Relaxed surfaces of ScClF2 (C2/m)

Miller indices refer to the conventional cell with roughly a = 19.6 Å, b = 4.0 Å, c = 10.5 Å, beta = 90.2°. A slab's termination, or an adsorbate's site, needn't be the most stable one. Unless it was free, the lattice is the bulk crystal's, which may come from another functional.

A (100) slab (12 Cl, 24 F and 12 Sc atoms), relaxed in r2SCAN+rVV10:
48
Lattice="3.9874 0 0 0 10.5565 0 0 0 32.3632" pbc="T T F"
Cl 0 9.515 7.437
Cl 0 2.906 7.576
Cl 0 6.147 7.857
Sc 0 0.894 9.011
F 1.994 0.921 9.147
Sc 0 8.022 9.518
Sc 0 4.368 9.664
F 1.994 4.368 9.844
F 1.994 7.997 9.755
F 0 9.879 10.24
F 0 2.396 10.428
F 0 6.271 10.639
F 0 4.307 11.852
F 0 8.168 12.122
F 0 0.646 12.286
F 1.994 2.554 12.713
F 1.994 6.188 12.65
Sc 0 6.199 12.849
Sc 0 2.531 12.946
F 1.994 9.636 13.44
Sc 0 9.649 13.553
Cl 0 4.396 14.626
Cl 0 7.613 14.949
Cl 0 1.082 15.068
Cl 1.994 9.534 17.296
Cl 1.994 3.004 17.414
Cl 1.994 6.22 17.737
Sc 1.994 0.967 18.81
F 0 0.98 18.923
Sc 1.994 8.085 19.417
Sc 1.994 4.417 19.514
F 0 4.428 19.713
F 0 8.062 19.65
F 1.994 9.97 20.077
F 1.994 2.448 20.241
F 1.994 6.309 20.512
F 1.994 4.345 21.724
F 1.994 8.22 21.935
F 1.994 0.738 22.123
F 0 6.248 22.519
F 0 2.619 22.608
Sc 1.994 6.249 22.699
Sc 1.994 2.595 22.845
F 0 9.695 23.216
Sc 1.994 9.722 23.352
Cl 1.994 4.469 24.506
Cl 1.994 7.71 24.787
Cl 1.994 1.101 24.927

A (100) slab (12 Cl, 24 F and 12 Sc atoms), relaxed in r2SCAN+rVV10:
48
Lattice="3.9874 0 0 0 10.5565 0 0 0 33.3067" pbc="T T F"
F 0 0.82 7.527
F 0 4.33 7.49
F 0 7.879 7.496
F 1.994 6.102 8.302
F 1.994 2.581 8.366
F 1.994 9.625 8.385
Sc 0 6.102 8.539
Sc 0 2.587 8.579
Sc 0 9.616 8.591
Cl 0 0.834 10.395
Cl 0 4.368 10.353
Cl 0 7.83 10.358
Cl 1.994 9.448 12.854
Cl 1.994 2.84 12.971
Cl 1.994 6.088 13.248
Sc 1.994 0.835 14.413
F 0 0.857 14.547
Sc 1.994 7.955 14.925
Sc 1.994 4.303 15.056
F 0 4.312 15.243
F 0 7.928 15.168
F 1.994 9.816 15.646
F 1.994 2.347 15.812
F 1.994 6.194 16.036
F 1.994 4.243 17.271
F 1.994 8.09 17.494
F 1.994 0.621 17.661
F 0 2.509 18.139
F 0 6.125 18.064
Sc 1.994 6.134 18.251
Sc 1.994 2.482 18.381
F 0 9.58 18.759
Sc 1.994 9.602 18.894
Cl 1.994 4.349 20.059
Cl 1.994 7.597 20.335
Cl 1.994 0.989 20.453
Cl 0 2.607 22.948
Cl 0 9.603 22.912
Cl 0 6.069 22.953
Sc 0 0.821 24.716
Sc 0 7.85 24.728
Sc 0 4.335 24.768
F 1.994 0.812 24.922
F 1.994 7.856 24.94
F 1.994 4.335 25.005
F 0 2.558 25.811
F 0 6.107 25.816
F 0 9.617 25.78

A (100) slab (18 Cl, 36 F and 18 Sc atoms), relaxed in r2SCAN+rVV10 with the first 24 atoms held:
72
Lattice="3.9874 0 0 0 10.5565 0 0 0 42.1763" pbc="T T F"
Cl 1.994 9.543 17.263
Cl 1.994 2.994 17.407
Cl 1.994 6.2 17.697
Sc 1.994 0.96 18.804
F 0 0.967 18.897
Sc 1.994 8.074 19.339
Sc 1.994 4.42 19.491
F 0 8.056 19.563
F 0 4.434 19.664
F 1.994 9.944 20.042
F 1.994 2.449 20.212
F 1.994 6.328 20.478
F 1.994 4.348 21.698
F 1.994 8.227 21.964
F 1.994 0.732 22.135
F 0 6.242 22.513
F 0 2.62 22.614
Sc 1.994 6.256 22.685
Sc 1.994 2.602 22.837
F 0 9.709 23.28
Sc 1.994 9.716 23.372
Cl 1.994 4.476 24.479
Cl 1.994 7.682 24.769
Cl 1.994 1.133 24.913
Cl 0 9.515 7.437
Cl 0 2.906 7.576
Cl 0 6.147 7.857
Sc 0 0.894 9.011
F 1.994 0.921 9.147
Sc 0 8.022 9.518
Sc 0 4.368 9.664
F 1.994 4.368 9.844
F 1.994 7.997 9.755
F 0 9.879 10.24
F 0 2.396 10.428
F 0 6.271 10.639
F 0 4.307 11.852
F 0 8.168 12.122
F 0 0.646 12.286
F 1.994 2.554 12.713
F 1.994 6.188 12.65
Sc 0 6.199 12.849
Sc 0 2.531 12.946
F 1.994 9.636 13.44
Sc 0 9.649 13.553
Cl 0 4.396 14.626
Cl 0 7.613 14.949
Cl 0 1.082 15.068
Cl 0 9.594 27.109
Cl 0 3.063 27.227
Cl 0 6.28 27.55
Sc 0 1.026 28.623
F 1.994 1.04 28.736
Sc 0 8.145 29.23
Sc 0 4.477 29.327
F 1.994 4.488 29.526
F 1.994 8.122 29.463
F 0 10.03 29.89
F 0 2.508 30.054
F 0 6.369 30.325
F 0 4.405 31.537
F 0 8.28 31.748
F 0 0.797 31.936
F 1.994 6.308 32.332
F 1.994 2.679 32.422
Sc 0 6.308 32.512
Sc 0 2.654 32.658
F 1.994 9.755 33.029
Sc 0 9.782 33.166
Cl 0 4.529 34.319
Cl 0 7.77 34.6
Cl 0 1.161 34.74
